Relaxed structures from a DFT study of these cases:
- an O vacancy with added S near the interface of amorphous Al2O3 on amorphous In3GaZn2O8
- an O vacancy near the interface of amorphous Al2O3 on amorphous In3GaZn2O8

They can include metastable forms and reference structures, such as a clean host or a free molecule. Learned potentials proposed many of the starting structures, and made any amorphous part.

A periodic cell (Al52Ga10In30O157SZn20, charge +3, net moment 1 μB), relaxed in r2SCAN:
270
Lattice="11 0 0 0 11 0 0 0 26.1985" pbc="T T T"
In 8.209 3.52 0.217
O 0.374 10.121 0.206
O 7.541 9.428 0.266
In 2.565 3.764 0.606
O 5.581 7.127 0.626
Zn 6.838 0.139 0.819
Zn 3.533 0.363 0.765
Ga 5.737 5.249 1.049
O 5.973 3.148 1.119
O 9.319 5.009 1.145
In 3.512 7.466 1.104
In 9.416 9.164 1.111
O 1.362 7.769 1.2
O 3.867 5.211 1.422
In 0.175 6.048 1.484
Zn 0.141 2.471 1.578
O 3.283 9.7 1.733
O 9.236 2.554 1.762
O 3.298 2.066 1.904
Zn 1.344 9.746 1.948
O 1.07 4.022 2.316
O 9.451 7.472 2.401
O 5.839 0.113 2.474
O 8.874 10.681 2.509
O 0.852 0.848 2.571
In 5.328 2.14 2.797
O 6.545 5.6 2.761
Zn 8.462 5.737 2.762
O 4.006 7.268 3.17
Zn 4.112 5.182 3.406
Ga 10.338 0.138 3.541
Ga 2.351 1.579 3.459
In 4.326 9.508 3.539
Zn 8.875 2.806 3.627
O 0.208 9.465 3.602
O 0.588 6.539 3.655
O 7.177 2.005 3.922
O 9.461 4.564 4.075
Ga 10.187 7.744 4.123
In 7.277 10.738 4.145
O 4.705 3.533 4.231
O 6.173 8.96 4.242
O 3.58 0.426 4.261
Zn 2.36 7.142 4.264
In 0.659 4.461 4.371
In 6.38 6.905 4.548
O 10.051 1.563 4.627
O 2.663 5.317 4.843
O 1.783 2.6 4.883
O 8.523 7.161 5.008
O 2.982 8.754 5.169
Zn 1.196 9.477 5.314
O 8.882 10.204 5.522
In 6.355 2.899 5.636
O 6.85 5.008 5.694
O 10.842 8.129 5.898
Zn 4.329 0.539 6.027
O 6.395 0.554 5.996
In 3.205 3.867 6.128
In 8.951 5.066 6.096
O 5.173 6.96 6.284
O 0.102 4.833 6.394
In 9.139 1.064 6.48
Zn 1.22 1.546 6.464
O 4.57 2.39 6.645
O 8.191 2.995 6.779
In 8.863 8.46 6.812
O 1.339 10.636 6.789
Zn 0.401 6.6 7.07
In 3.884 8.317 7.069
Zn 5.859 5.495 7.314
O 10.697 1.713 7.595
O 4.314 10.373 7.621
O 2.143 2.847 7.671
O 9.357 6.51 7.659
O 1.789 7.814 7.839
O 7.16 8.842 7.962
In 6.411 10.848 8.021
O 4.199 4.714 8.113
Ga 0.921 9.517 8.152
O 8.331 0.613 8.412
In 3.994 2.59 8.702
O 10.17 9.26 8.785
In 7.801 2.824 8.873
In 0.394 3.054 8.939
O 6.868 4.86 8.933
O 5.939 1.772 8.985
O 4.336 8.075 9.173
Zn 8.674 5.667 9.259
O 9.539 3.927 9.664
Zn 2.369 7.567 9.765
In 6.538 8.182 9.817
O 1.77 9.761 9.786
In 3.886 10.151 9.818
In 4.895 5.238 10.042
O 3.233 1.169 10.069
In 9.301 0.119 10.162
O 1.837 3.657 10.32
Ga 10.185 8.121 10.31
O 6.006 10.193 10.277
O 8.536 7.267 10.407
O 10.806 1.502 10.481
O 0.579 6.962 10.496
Zn 1.405 0.458 10.679
O 4.652 3.314 10.836
O 8.014 1.778 10.889
Zn 6.043 1.814 10.984
O 3.242 6.299 11.019
O 6.048 6.606 11.109
Ga 2.978 2.627 11.51
In 1.445 5.306 11.548
O 9.923 9.552 11.546
In 9.483 3.005 11.747
O 3.647 9.408 11.919
Zn 7.865 6.444 12.127
Zn 5.461 10.291 12.346
O 2.042 1.236 12.358
In 4.5 7.348 12.424
O 10.889 4.35 12.535
O 8.023 4.526 12.532
O 5.306 1.171 12.641
O 2.724 4.001 12.794
O 6.132 8.603 12.836
S 5.271 4.532 13.29
Ga 9.933 8.9 13.315
O 9.98 1.557 13.37
O 8.633 7.584 13.518
In 2.431 9.405 13.61
Ga 0.806 1.357 13.679
O 0.606 8.184 13.7
O 3.277 7.473 14.046
Ga 6.029 1.526 14.256
Al 0.096 4.222 14.268
Al 7.857 4.224 14.255
O 7.567 2.502 14.543
Zn 3.249 4.555 14.494
In 7.131 8.678 14.615
O 1.214 10.817 14.567
O 0.936 2.791 14.803
O 1.275 5.423 14.754
O 9.385 9.912 14.817
O 6.474 10.723 14.773
O 9.506 4.586 14.959
Al 0.819 7.1 15.092
In 9.103 1.092 15.271
O 7.238 5.569 15.321
O 3.119 9.435 15.669
O 3.969 5.785 15.902
O 10.205 7.251 15.874
Al 3.638 7.679 15.898
O 5.615 7.675 15.905
O 5.217 1.616 15.969
Al 8.928 6.01 15.968
O 2.904 3.568 16.316
Al 9.751 8.958 16.331
Al 1.822 10.486 16.273
Al 5.713 5.847 16.364
O 1.919 7.102 16.447
Al 6.148 0.141 16.484
Al 1.169 2.619 16.613
O 8.052 8.433 16.608
O 10.32 2.075 16.737
Al 2.138 5.267 16.68
O 7.865 0.403 16.889
O 2.027 1.112 16.869
O 0.27 9.707 16.947
Al 4.448 2.905 16.972
O 0.523 4.303 17.131
O 5.686 4.181 17.173
O 5.477 9.826 17.397
Al 9.739 3.583 17.512
O 8.839 5.149 17.5
Al 6.492 8.243 17.494
O 7.993 2.893 17.896
O 6.593 6.392 17.943
O 3.923 7.752 17.892
Al 7.212 4.473 18.104
O 2.572 10.225 18.203
Al 7.908 1.249 18.439
O 2.469 5.313 18.426
Al 4.081 9.405 18.387
O 4.145 2.033 18.454
Al 2.491 1.098 18.721
Al 0.81 9.604 18.689
O 1.37 2.562 18.767
Al 2.69 6.971 18.909
Al 1.071 4.379 19.123
O 6.414 0.598 19.157
O 1.308 7.999 19.206
O 6.795 8.543 19.242
O 10.14 3.488 19.292
O 10.124 9.09 19.287
O 9.306 0.887 19.445
O 10.988 5.744 19.521
O 0.782 0.208 19.562
Al 10.858 1.847 19.583
Al 7.184 6.817 19.699
O 7.461 4.764 19.87
Al 5.016 1.544 19.956
Al 10.64 7.443 19.954
Al 9.386 5.056 20.062
O 8.885 6.828 20.084
O 4.507 9.375 20.162
Al 6.348 9.976 20.322
Al 9.448 10.333 20.298
O 3.323 0.866 20.402
O 3.417 6.782 20.513
O 5.876 2.844 20.93
O 1.834 4.287 20.878
O 5.9 6.404 20.872
O 7.939 10.198 21.1
O 0.43 1.901 21.299
Al 6.078 4.655 21.296
Al 4.784 7.764 21.288
O 5.537 0.371 21.411
Al 0.928 0.186 21.481
Al 3.753 10.472 21.509
Al 2.931 5.493 21.599
O 2.045 9.822 21.568
O 0.119 7.43 21.669
O 9.739 4.681 21.765
O 10.392 10.396 21.759
O 6.138 8.768 21.964
Al 1.384 3.089 22.095
O 4.341 4.566 22.179
Al 6.409 1.713 22.254
Al 1.685 8.147 22.404
Al 0.14 5.762 22.581
O 3.609 8.274 22.586
O 8.104 2.125 22.715
Al 7.552 9.471 22.662
O 7.128 4.766 22.81
O 1.918 6.309 22.779
Al 8.684 3.859 22.913
O 2.777 2.388 22.975
O 0.689 4.059 23.326
O 3.93 10.886 23.328
O 0.978 0.415 23.463
Al 4.123 3.407 23.505
O 8.992 8.844 23.476
Al 10.458 9.966 23.451
O 5.56 2.357 23.69
O 7.01 10.933 23.651
Al 2.616 0.873 23.895
O 0.743 8.787 23.893
O 10.168 5.958 24.04
O 4.994 6.386 24.07
Al 8.311 1.141 24.23
Al 6.549 5.729 24.206
Al 4.104 7.837 24.207
Al 5.35 10.7 24.364
Al 9.308 7.376 24.483
O 9.777 0.251 24.583
O 9.258 3.556 24.567
O 7.585 7.058 24.824
O 5.354 9.011 24.826
Al 10.963 4.106 24.911
Al 0.459 0.697 25.348
O 3.994 3.377 25.287
O 2.799 8.016 25.363
O 2.286 0.786 25.583
Al 5.614 2.505 25.598
O 6.573 4.621 25.585
O 7.433 1.701 25.669
Al 1.012 8.424 25.656
O 5.14 0.695 25.832
O 0.287 2.434 25.823
Al 6.552 8.148 25.813
O 10.24 7.825 25.905
O 1.038 5.012 26.013

A periodic cell (Al52Ga10In30O157SZn20, charge +3, net moment 1 μB), relaxed in r2SCAN:
270
Lattice="11 0 0 0 11 0 0 0 26.1985" pbc="T T T"
O 0.353 10.088 0.207
In 8.298 3.495 0.331
O 7.531 9.463 0.266
In 2.554 3.751 0.646
O 5.558 7.12 0.645
Zn 6.902 0.221 0.831
Zn 3.577 0.349 0.769
O 9.241 5.171 1.018
Ga 5.741 5.228 1.067
In 3.474 7.431 1.106
In 9.39 9.126 1.124
O 5.954 3.173 1.166
O 1.326 7.737 1.18
O 3.858 5.207 1.433
In 0.098 6.029 1.429
Zn 0.053 2.436 1.605
O 9.185 2.243 1.711
O 3.281 9.673 1.72
O 3.304 2.041 1.913
Zn 1.344 9.718 1.954
O 1.036 3.985 2.279
O 9.421 7.492 2.438
O 5.851 0.098 2.465
O 0.864 0.799 2.558
O 8.857 10.545 2.595
Zn 8.457 5.712 2.706
In 5.332 2.121 2.821
O 6.523 5.607 2.793
O 3.962 7.269 3.169
Ga 2.349 1.527 3.448
Zn 4.142 5.199 3.415
Ga 10.343 0.11 3.516
Zn 8.887 2.736 3.528
In 4.312 9.47 3.537
O 0.57 6.519 3.635
O 0.242 9.444 3.627
O 7.177 1.977 3.947
O 9.447 4.51 4.035
Ga 10.188 7.737 4.132
In 7.281 10.693 4.152
O 3.586 0.39 4.265
O 4.722 3.54 4.251
In 0.649 4.448 4.328
Zn 2.326 7.132 4.27
O 6.148 8.932 4.277
O 10.067 1.51 4.638
In 6.424 6.887 4.574
O 2.652 5.299 4.814
O 1.795 2.569 4.868
O 8.538 7.124 5.05
O 2.981 8.726 5.206
Zn 1.204 9.466 5.341
O 8.858 10.145 5.578
In 6.376 2.866 5.656
O 6.861 4.985 5.738
O 10.859 8.104 5.91
Zn 4.357 0.485 6.027
O 6.414 0.52 6.01
In 3.232 3.849 6.079
In 8.976 5.032 6.067
O 5.166 6.915 6.293
Zn 1.206 1.565 6.443
O 0.116 4.811 6.357
In 9.132 1.019 6.467
O 4.559 2.352 6.624
O 8.22 2.962 6.788
O 1.288 10.652 6.81
In 8.883 8.417 6.862
Zn 0.423 6.57 7.059
In 3.905 8.293 7.109
Zn 5.858 5.474 7.334
O 10.709 1.738 7.568
O 2.121 2.861 7.647
O 4.324 10.335 7.623
O 9.393 6.459 7.67
O 1.813 7.792 7.847
O 7.176 8.762 8.025
In 6.447 10.775 8.02
O 4.199 4.705 8.09
Ga 0.949 9.491 8.178
O 8.378 0.582 8.413
In 4.002 2.536 8.668
O 10.196 9.221 8.793
O 5.966 1.723 8.916
In 7.804 2.788 8.878
O 6.861 4.822 8.919
In 0.385 3.052 8.968
O 4.357 8.082 9.24
Zn 8.658 5.651 9.251
O 9.53 3.913 9.676
Zn 2.385 7.556 9.78
O 1.803 9.704 9.819
In 6.56 8.208 9.945
In 3.939 10.148 9.888
O 3.184 1.12 10.004
In 4.899 5.16 10.079
In 9.285 0.106 10.205
O 6.063 10.257 10.233
O 1.823 3.659 10.318
Ga 10.202 8.096 10.319
O 8.549 7.244 10.42
O 10.811 1.481 10.459
O 0.599 6.947 10.519
Zn 1.4 0.426 10.66
O 4.606 3.21 10.675
Zn 6.023 1.604 10.904
O 8.016 1.765 10.886
O 3.261 6.284 11.04
O 6.058 6.514 11.128
Ga 2.992 2.611 11.475
In 1.465 5.295 11.567
O 9.937 9.533 11.554
In 9.47 3.017 11.763
O 3.734 9.468 12.001
Zn 7.894 6.425 12.131
O 2.048 1.233 12.329
In 4.519 7.401 12.374
O 5.321 1.201 12.637
O 10.915 4.345 12.56
O 8.111 4.548 12.576
O 6.255 8.544 12.681
O 2.775 3.982 12.779
Zn 5.511 10.32 12.762
O 9.992 1.547 13.334
Ga 9.964 8.902 13.326
S 5.315 4.302 13.4
O 8.711 7.54 13.535
In 2.439 9.408 13.614
Ga 0.819 1.379 13.652
O 0.64 8.188 13.722
O 3.348 7.478 14.044
Ga 5.846 2.146 14.099
Al 0.131 4.259 14.29
Al 7.945 4.299 14.298
Zn 3.315 4.61 14.478
O 1.221 10.837 14.546
O 7.606 2.577 14.552
In 7.157 8.558 14.571
O 6.381 10.502 14.624
O 0.946 2.804 14.788
O 1.327 5.45 14.766
O 9.406 9.92 14.814
O 9.568 4.638 15.045
Al 0.847 7.117 15.125
In 9.078 1.111 15.207
O 7.297 5.634 15.356
O 3.121 9.45 15.667
O 5.194 1.655 15.812
O 10.258 7.283 15.922
Al 3.664 7.698 15.906
O 5.632 7.682 15.892
O 3.96 5.828 15.98
Al 8.949 6.087 16.045
Al 6.092 0.126 16.223
Al 1.822 10.513 16.243
O 2.917 3.58 16.307
Al 5.72 5.854 16.348
Al 9.766 8.986 16.327
O 1.937 7.135 16.485
Al 1.182 2.632 16.588
O 8.093 8.372 16.614
O 10.323 2.08 16.699
Al 2.204 5.283 16.672
O 7.778 0.434 16.763
O 2.055 1.131 16.842
Al 4.47 2.907 16.909
O 0.284 9.748 16.94
O 5.71 4.179 17.135
O 0.545 4.314 17.133
O 5.5 9.896 17.345
Al 9.742 3.589 17.466
Al 6.497 8.282 17.468
O 8.866 5.181 17.562
O 8.001 2.907 17.863
O 6.582 6.404 17.944
O 3.957 7.82 17.884
Al 7.213 4.485 18.094
O 2.586 10.261 18.213
Al 7.888 1.237 18.341
O 4.195 2.03 18.392
O 2.473 5.336 18.434
Al 4.12 9.475 18.36
Al 2.532 1.132 18.683
O 1.378 2.552 18.745
Al 0.826 9.639 18.67
Al 2.698 7.018 18.839
Al 1.067 4.37 19.077
O 6.45 0.62 19.178
O 1.295 8.017 19.182
O 6.794 8.576 19.224
O 10.114 9.101 19.242
O 10.155 3.492 19.253
O 9.3 0.875 19.36
O 0.77 0.205 19.579
Al 10.854 1.843 19.552
O 0.004 5.745 19.554
Al 7.175 6.842 19.678
Al 10.626 7.451 19.832
Al 5.056 1.597 19.921
O 7.454 4.79 19.863
Al 9.368 5.04 20.01
O 8.896 6.841 20.062
O 4.518 9.437 20.154
Al 6.364 10.027 20.302
Al 9.451 10.351 20.266
O 3.343 0.947 20.37
O 3.423 6.829 20.456
O 1.83 4.255 20.837
O 5.86 2.905 20.924
O 5.904 6.447 20.877
O 7.952 10.21 21.095
O 0.405 1.909 21.287
Al 6.079 4.701 21.309
Al 4.775 7.807 21.275
O 5.547 0.433 21.401
Al 0.926 0.201 21.481
Al 2.912 5.5 21.466
Al 3.804 10.59 21.473
O 0.114 7.479 21.625
O 2.106 9.873 21.566
O 9.721 4.63 21.71
O 10.415 10.345 21.731
O 6.105 8.825 21.972
Al 1.38 3.086 22.08
O 4.285 4.62 22.173
Al 6.399 1.778 22.26
Al 1.739 8.274 22.43
O 1.732 6.367 22.54
Al 0.007 5.676 22.566
O 3.585 8.183 22.617
O 8.092 2.176 22.71
Al 7.526 9.524 22.666
O 7.12 4.809 22.826
O 2.761 2.406 22.99
Al 8.68 3.908 22.956
O 0.686 4.088 23.317
O 3.955 10.901 23.305
O 0.984 0.425 23.436
Al 10.426 9.987 23.447
Al 4.097 3.454 23.521
O 8.966 8.87 23.462
O 5.545 2.428 23.679
O 7.01 10.98 23.657
Al 2.627 0.868 23.89
O 9.948 5.991 23.885
O 0.734 8.809 23.868
O 4.956 6.342 24.129
Al 8.33 1.22 24.24
Al 4.119 7.825 24.246
Al 6.53 5.722 24.26
Al 5.358 10.733 24.385
Al 9.219 7.402 24.486
O 9.783 0.277 24.569
O 9.31 3.471 24.573
O 7.515 7.096 24.848
O 5.328 9.034 24.849
Al 0.026 3.921 24.945
O 3.973 3.399 25.3
O 2.761 7.973 25.339
Al 0.485 0.635 25.366
O 2.309 0.668 25.565
Al 5.648 2.588 25.605
O 6.582 4.559 25.59
O 7.42 1.755 25.66
Al 0.984 8.414 25.654
O 5.149 0.748 25.827
O 0.385 2.367 25.834
O 10.221 7.824 25.859
Al 6.519 8.181 25.863
O 1.018 4.975 25.969

A periodic cell (Al52Ga10In30O157SZn20, charge +4), relaxed in r2SCAN:
270
Lattice="11 0 0 0 11 0 0 0 26.1985" pbc="T T T"
O 0.324 10.057 0.217
O 7.527 9.471 0.267
In 8.217 3.546 0.357
O 5.436 7.118 0.406
In 2.522 3.729 0.585
Zn 3.615 0.313 0.733
Zn 6.936 0.25 0.786
O 9.151 5.222 0.99
Ga 5.681 5.268 0.976
O 5.996 3.239 1.118
In 3.436 7.44 1.121
In 9.399 9.139 1.057
O 1.309 7.732 1.19
O 3.811 5.208 1.388
In 0.035 6.049 1.392
Zn 0.027 2.46 1.598
O 9.167 2.265 1.671
O 3.253 9.666 1.723
O 3.279 2.041 1.86
Zn 1.318 9.725 1.952
O 1.003 4.002 2.282
O 5.813 0.129 2.407
O 9.401 7.52 2.39
O 0.823 0.803 2.517
O 8.809 10.566 2.532
In 5.309 2.145 2.727
O 6.441 5.695 2.696
Zn 8.373 5.789 2.676
O 3.97 7.254 3.185
Ga 2.295 1.559 3.388
Zn 4.064 5.173 3.36
Ga 10.278 0.149 3.459
Zn 8.843 2.795 3.467
In 4.255 9.506 3.536
O 0.524 6.547 3.638
O 0.178 9.476 3.603
O 7.139 2.016 3.894
O 9.361 4.57 4.003
Ga 10.144 7.772 4.081
In 7.221 10.734 4.076
O 3.481 0.4 4.242
O 4.622 3.502 4.181
Zn 2.29 7.133 4.247
In 0.553 4.476 4.308
O 6.09 8.983 4.256
In 6.266 6.928 4.517
O 10.027 1.57 4.572
O 1.696 2.566 4.826
O 2.597 5.302 4.804
O 8.441 7.163 4.97
O 2.906 8.743 5.175
Zn 1.123 9.503 5.308
O 8.785 10.237 5.507
In 6.29 2.93 5.561
O 6.721 5.042 5.638
O 6.279 0.58 5.938
O 10.761 8.152 5.886
Zn 4.242 0.55 5.977
In 3.107 3.77 5.981
In 8.852 5.106 6.017
O 5.127 7.039 6.338
In 9.019 1.141 6.365
Zn 1.082 1.511 6.383
O 0.004 4.832 6.353
O 4.518 2.406 6.618
O 8.102 3.068 6.736
In 8.76 8.465 6.709
O 1.33 10.626 6.811
Zn 0.301 6.605 7.03
In 3.777 8.375 7.074
Zn 5.771 5.514 7.279
O 10.589 1.657 7.561
O 2.054 2.813 7.618
O 9.268 6.54 7.635
O 4.2 10.482 7.683
O 1.687 7.805 7.867
O 7.124 8.975 7.898
In 6.28 10.951 7.969
O 4.14 4.677 8.197
Ga 0.879 9.524 8.168
O 8.168 0.734 8.283
In 3.888 2.581 8.619
In 7.723 2.914 8.841
In 0.301 3.041 8.856
O 6.839 4.977 8.881
O 10.133 9.295 8.863
O 5.866 1.949 9.069
O 4.224 8.131 9.165
Zn 8.663 5.718 9.28
O 9.458 3.892 9.65
In 6.43 8.228 9.64
Zn 2.315 7.47 9.763
O 1.739 9.765 9.813
In 9.205 0.053 9.886
In 3.789 10.229 9.896
In 4.906 5.293 9.998
O 5.952 10.232 10.248
O 3.553 1.372 10.291
O 10.772 1.337 10.381
O 1.653 3.607 10.352
O 8.501 7.359 10.423
Ga 10.198 8.102 10.383
O 0.557 6.907 10.579
O 8.004 1.636 10.87
Zn 5.999 1.699 11.022
O 3.21 6.211 11.036
O 5.969 6.758 11.011
Zn 0.833 10.853 11.109
O 5.553 3.77 11.397
Ga 2.562 2.395 11.473
O 10.14 9.63 11.582
In 9.62 2.623 11.664
In 1.416 5.246 11.744
O 3.696 9.421 11.954
Zn 7.619 6.945 12.188
Zn 5.561 10.199 12.312
O 1.787 0.971 12.351
In 4.449 7.329 12.413
O 10.666 4.148 12.473
O 2.982 3.774 12.61
O 5.428 1.05 12.737
S 5.679 4.463 12.835
O 7.301 4.87 12.871
O 6.193 8.508 12.915
Ga 10.029 8.97 13.389
O 10.007 1.441 13.471
O 8.684 7.708 13.572
O 0.724 8.302 13.645
In 2.561 9.461 13.72
Ga 0.792 1.281 13.858
O 1.187 5.509 14.036
O 3.349 7.507 14.077
Al 10.995 4.222 14.2
Ga 6.098 1.417 14.376
Zn 2.917 3.902 14.435
O 7.605 2.511 14.544
Al 7.854 4.246 14.508
O 1.081 2.887 14.726
In 7.158 8.757 14.735
O 1.328 10.815 14.723
Al 0.916 7.038 14.891
O 9.476 9.917 14.916
O 9.506 4.631 15.028
O 6.623 10.747 15.042
In 9.111 1.067 15.364
O 7.255 5.587 15.496
O 10.35 7.265 15.756
O 3.211 9.403 15.767
Al 3.691 7.629 15.937
O 4.054 5.781 15.982
O 5.693 7.693 15.982
O 5.289 1.623 16.056
Al 8.894 6.283 16.103
O 3.019 3.546 16.317
O 1.953 6.946 16.273
Al 9.919 8.92 16.366
Al 1.938 10.466 16.414
Al 5.729 5.849 16.473
O 10.453 2.168 16.644
O 8.229 8.161 16.649
Al 1.26 2.649 16.674
Al 2.429 5.291 16.792
Al 6.275 0.276 16.872
O 2.099 1.133 16.909
O 8.104 0.328 17.017
O 0.697 4.391 16.981
O 0.387 9.671 17.032
Al 4.555 2.895 17.067
O 5.759 4.17 17.256
Al 9.895 3.743 17.371
O 5.6 9.787 17.503
O 8.181 3.006 17.644
O 8.98 5.301 17.564
Al 6.582 8.204 17.561
O 3.911 7.726 17.939
O 6.632 6.368 18.016
Al 7.334 4.514 18.078
O 2.644 10.238 18.246
Al 8.055 1.441 18.393
Al 4.147 9.38 18.418
O 4.058 2.15 18.547
O 2.595 5.33 18.541
O 6.361 1.057 18.652
O 1.407 2.621 18.747
Al 2.524 1.126 18.793
Al 0.906 9.601 18.782
Al 2.833 6.972 19.13
O 10.215 3.537 19.177
Al 1.169 4.411 19.196
O 1.415 7.99 19.303
O 6.858 8.475 19.299
O 10.209 9.105 19.326
O 0.815 0.27 19.543
O 9.31 0.968 19.514
O 0.084 5.771 19.511
Al 10.882 1.903 19.568
Al 7.244 6.765 19.754
Al 5.081 1.558 19.923
O 7.56 4.705 19.852
Al 9.466 5.052 19.992
Al 10.688 7.446 19.98
O 8.951 6.81 20.083
O 4.529 9.381 20.161
Al 9.444 10.35 20.282
O 3.382 0.818 20.447
Al 6.304 9.702 20.503
O 3.535 6.729 20.733
O 1.861 4.28 20.944
O 6.017 6.326 20.947
O 5.917 2.838 20.953
O 7.962 10.049 21.061
O 5.815 0.38 21.156
O 0.421 1.938 21.282
Al 6.192 4.579 21.309
Al 0.891 0.222 21.483
O 1.926 9.791 21.488
Al 3.656 10.302 21.468
O 9.862 4.63 21.665
Al 2.936 5.439 21.743
O 0.098 7.429 21.706
Al 4.917 7.45 21.812
O 10.34 10.465 21.771
Al 1.349 3.088 22.137
O 6.168 8.744 22.087
Al 6.565 1.658 22.228
O 4.373 4.536 22.284
Al 1.645 8.157 22.419
Al 0.092 5.762 22.581
O 3.544 8.454 22.616
O 8.193 2.292 22.681
Al 7.604 9.554 22.714
O 7.191 4.822 22.831
O 1.879 6.317 22.849
O 2.729 2.368 23.002
Al 8.826 4.082 22.995
O 4.024 10.949 23.188
O 0.995 0.407 23.412
O 0.653 4.065 23.369
O 7.07 0.08 23.55
Al 4.141 3.286 23.486
O 9 8.89 23.542
Al 10.447 10.013 23.458
O 5.071 6.718 23.593
O 5.575 2.258 23.652
Al 2.646 0.799 23.833
O 9.784 5.847 23.822
O 0.733 8.821 23.898
Al 6.488 5.809 24.134
Al 4.084 8.059 24.244
Al 8.534 1.491 24.255
Al 5.423 10.897 24.303
Al 9.213 7.349 24.459
O 9.836 0.335 24.604
O 9.342 3.331 24.622
O 7.486 7.131 24.817
O 5.34 9.192 24.843
Al 0.052 3.854 24.979
O 3.988 3.36 25.263
Al 0.536 0.602 25.372
O 2.773 8.003 25.369
O 2.353 0.52 25.509
O 6.437 4.638 25.468
O 7.433 1.802 25.636
Al 5.667 2.592 25.561
Al 0.982 8.395 25.643
O 5.177 0.783 25.834
O 10.239 7.729 25.839
Al 6.502 8.248 25.804
O 0.537 2.342 25.865
O 0.97 4.977 25.981
